Relaxed structures from a DFT study of gaseous HfClBr; name: bromochlorohafnium

They can include metastable forms and fragments. An ion may have rearranged or come apart. Learned potentials proposed many of the starting structures.

The neutral form of HfClBr (1 Br, 1 Cl and 1 Hf atoms, singlet), relaxed in ωB97X-D3(BJ):
3
pbc="F F F"
Hf -0.054 -0.012 -0.034
Cl -1.351 -1.875 -0.528
Br 1.406 1.887 0.562

The cation of HfClBr (1 Br, 1 Cl and 1 Hf atoms, charge +1, doublet), relaxed in ωB97X-D3(BJ):
3
pbc="F F F"
Hf -0.299 0.362 -0.73
Cl -0.956 -1.673 -0.067
Br 1.255 1.311 0.798

The anion of HfClBr (1 Br, 1 Cl and 1 Hf atoms, charge -1, doublet), relaxed in ωB97X-D3(BJ):
3
pbc="F F F"
Hf -0.017 0.049 0.001
Cl -0.791 2.323 -0.085
Br 0.808 -2.373 0.084
